Relaxed structures: P-6m2 WN(10-10) on Pm-3m HfRu(100)

5 cells of WN(10-10) on 4 of HfRu(100), with [1-21-6] along [010]; the film is strained by +1.2% and −0.3% in the plane and −0.1% along its normal. The learned potential PET-MAD placed the film on the substrate, for up to three pairs of terminations. DFT then relaxed up to 6 Å on each side of the interface, with the rest of the substrate held and the rest of the film rigid, and the same atoms of each slab alone.

The interface (16 Hf, 25 N, 16 Ru and 25 W atoms), relaxed in r2SCAN+rVV10:
82
Lattice="6.4389 0 0 0 6.4389 0 0 0 38.4" pbc="T T F"
Ru 1.609 1.605 7.436
Ru 4.829 1.605 7.436
Ru 1.609 4.825 7.436
Ru 4.829 4.825 7.436
Hf 0.001 3.216 8.737
Hf 3.22 3.216 8.737
Hf 0.001 6.435 8.737
Hf 3.22 6.435 8.737
Ru 1.611 1.608 10.453
Ru 4.83 1.608 10.453
Ru 1.611 4.827 10.453
Ru 4.83 4.827 10.453
Hf 0 0 11.992
Hf 3.219 0 11.992
Hf 0 3.219 11.992
Hf 3.219 3.219 11.992
Ru 1.612 1.602 13.628
Ru 4.829 1.603 13.631
Ru 1.61 4.826 13.627
Ru 4.832 4.824 13.63
Hf 0.007 3.22 15.233
Hf 3.22 3.201 15.226
Hf 0.001 6.434 15.247
Hf 3.219 6.414 15.241
Ru 1.619 1.574 16.848
Ru 4.845 1.601 16.851
Ru 1.597 4.806 16.858
Ru 4.83 4.816 16.856
Hf 3.234 3.074 18.447
Hf 6.37 0.178 18.526
Hf 0.086 3.296 18.525
Hf 3.251 6.252 18.554
N 4.728 0.236 20.313
N 0.73 1.61 20.348
N 6.06 4.173 20.446
N 2.194 5.552 20.426
N 3.439 2.891 20.518
W 2.807 0.961 21.238
W 5.368 2.242 21.234
W 1.508 3.519 21.224
W 4.074 4.837 21.216
W 0.223 6.114 21.289
N 1.524 0.336 22.904
N 4.065 1.579 22.893
N 0.216 2.881 22.883
N 2.82 4.199 22.89
N 5.364 5.443 22.893
W 6.003 0.949 23.654
W 2.14 2.263 23.672
W 4.731 3.512 23.667
W 0.88 4.814 23.663
W 3.445 6.103 23.677
N 4.728 0.311 25.314
N 0.865 1.598 25.314
N 3.441 2.886 25.314
N 6.016 4.174 25.314
N 2.153 5.462 25.314
W 2.8 0.957 26.129
W 5.376 2.245 26.129
W 1.513 3.532 26.129
W 4.088 4.82 26.129
W 0.225 6.108 26.129
N 1.514 0.316 27.763
N 4.089 1.604 27.763
N 0.226 2.892 27.763
N 2.802 4.179 27.763
N 5.377 5.467 27.763
W 6.025 0.962 28.602
W 2.161 2.249 28.602
W 4.737 3.537 28.602
W 0.874 4.825 28.602
W 3.449 6.113 28.602
N 4.733 0.317 30.254
N 0.87 1.605 30.254
N 3.446 2.893 30.254
N 6.021 4.18 30.254
N 2.158 5.468 30.254
W 2.801 0.96 30.957
W 5.377 2.248 30.957
W 1.514 3.535 30.957
W 4.089 4.823 30.957
W 0.226 6.111 30.957

The strained slab of P-6m2 WN(10-10) alone (25 N and 25 W atoms), relaxed in r2SCAN+rVV10:
50
Lattice="6.4389 0 0 0 6.4389 0 0 0 24" pbc="T T F"
N 4.724 0.288 6.772
N 0.861 1.576 6.772
N 3.436 2.864 6.772
N 6.012 4.152 6.772
N 2.148 5.439 6.772
W 2.792 0.933 7.478
W 5.368 2.22 7.478
W 1.504 3.508 7.478
W 4.08 4.796 7.478
W 0.216 6.084 7.478
N 1.505 0.289 9.131
N 4.081 1.577 9.131
N 0.217 2.864 9.131
N 2.793 4.152 9.131
N 5.368 5.44 9.131
W 6.011 0.932 9.898
W 2.148 2.22 9.898
W 4.723 3.508 9.898
W 0.86 4.796 9.898
W 3.436 6.083 9.898
N 4.722 0.287 11.557
N 0.859 1.575 11.557
N 3.435 2.863 11.557
N 6.01 4.151 11.557
N 2.147 5.438 11.557
W 2.794 0.933 12.372
W 5.37 2.221 12.372
W 1.507 3.509 12.372
W 4.082 4.797 12.372
W 0.219 6.085 12.372
N 1.508 0.293 14.006
N 4.083 1.581 14.006
N 0.22 2.868 14.006
N 2.796 4.156 14.006
N 5.371 5.444 14.006
W 6.019 0.938 14.845
W 2.155 2.226 14.845
W 4.731 3.514 14.845
W 0.868 4.802 14.845
W 3.443 6.089 14.845
N 4.727 0.294 16.497
N 0.864 1.581 16.497
N 3.44 2.869 16.497
N 6.015 4.157 16.497
N 2.152 5.445 16.497
W 2.796 0.936 17.2
W 5.371 2.224 17.2
W 1.508 3.512 17.2
W 4.083 4.8 17.2
W 0.22 6.088 17.2

The interface (16 Hf, 25 N, 16 Ru and 25 W atoms), relaxed in r2SCAN+rVV10:
82
Lattice="6.4389 0 0 0 6.4389 0 0 0 38.4" pbc="T T F"
Hf 0.003 0.003 7.458
Hf 3.222 0.003 7.458
Hf 0.003 3.223 7.458
Hf 3.222 3.223 7.458
Ru 1.61 1.608 8.997
Ru 4.83 1.608 8.997
Ru 1.61 4.827 8.997
Ru 4.83 4.827 8.997
Hf 0.003 0 10.685
Hf 3.222 0 10.685
Hf 0.003 3.219 10.685
Hf 3.222 3.219 10.685
Ru 1.61 1.61 12.287
Ru 4.829 1.61 12.287
Ru 1.61 4.829 12.287
Ru 4.829 4.829 12.287
Hf 3.218 0.001 13.908
Hf 6.437 0.001 13.915
Hf 3.218 3.22 13.918
Hf 6.437 3.22 13.938
Ru 1.603 1.619 15.487
Ru 4.833 1.614 15.488
Ru 1.6 4.828 15.488
Ru 4.83 4.822 15.487
Hf 3.216 0.002 17.113
Hf 6.434 0.001 17.143
Hf 3.214 3.222 17.149
Hf 6.434 3.221 17.235
Ru 1.584 1.484 18.604
Ru 4.694 1.615 18.61
Ru 1.734 4.83 18.609
Ru 4.842 4.958 18.604
N 1.283 0.717 20.498
N 3.916 1.938 20.501
N 2.495 4.51 20.503
N 5.125 5.732 20.498
N 6.424 3.224 20.64
W 3.204 0.005 21.124
W 5.785 1.31 21.204
W 1.907 2.587 21.207
W 4.502 3.86 21.207
W 0.624 5.138 21.202
N 4.512 0.646 22.83
N 1.896 5.804 22.83
N 0.664 1.932 22.897
N 3.204 3.225 22.859
N 5.744 4.518 22.897
W 6.422 0.005 23.649
W 2.58 1.276 23.627
W 5.144 2.566 23.645
W 1.261 3.884 23.645
W 3.825 5.173 23.627
N 1.271 0.649 25.29
N 3.847 1.937 25.29
N 6.423 3.224 25.29
N 2.559 4.512 25.29
N 5.135 5.8 25.29
W 3.207 0.007 26.104
W 5.782 1.295 26.104
W 1.919 2.583 26.104
W 4.494 3.87 26.104
W 0.631 5.158 26.104
N 4.496 0.654 27.738
N 0.632 1.942 27.738
N 3.208 3.23 27.738
N 5.783 4.518 27.738
N 1.92 5.805 27.738
W 6.431 0.012 28.577
W 2.568 1.3 28.577
W 5.143 2.587 28.577
W 1.28 3.875 28.577
W 3.856 5.163 28.577
N 1.276 0.655 30.229
N 3.852 1.943 30.229
N 6.428 3.231 30.229
N 2.564 4.518 30.229
N 5.14 5.806 30.229
W 3.208 0.01 30.932
W 5.783 1.298 30.932
W 1.92 2.586 30.932
W 4.496 3.873 30.932
W 0.632 5.161 30.932
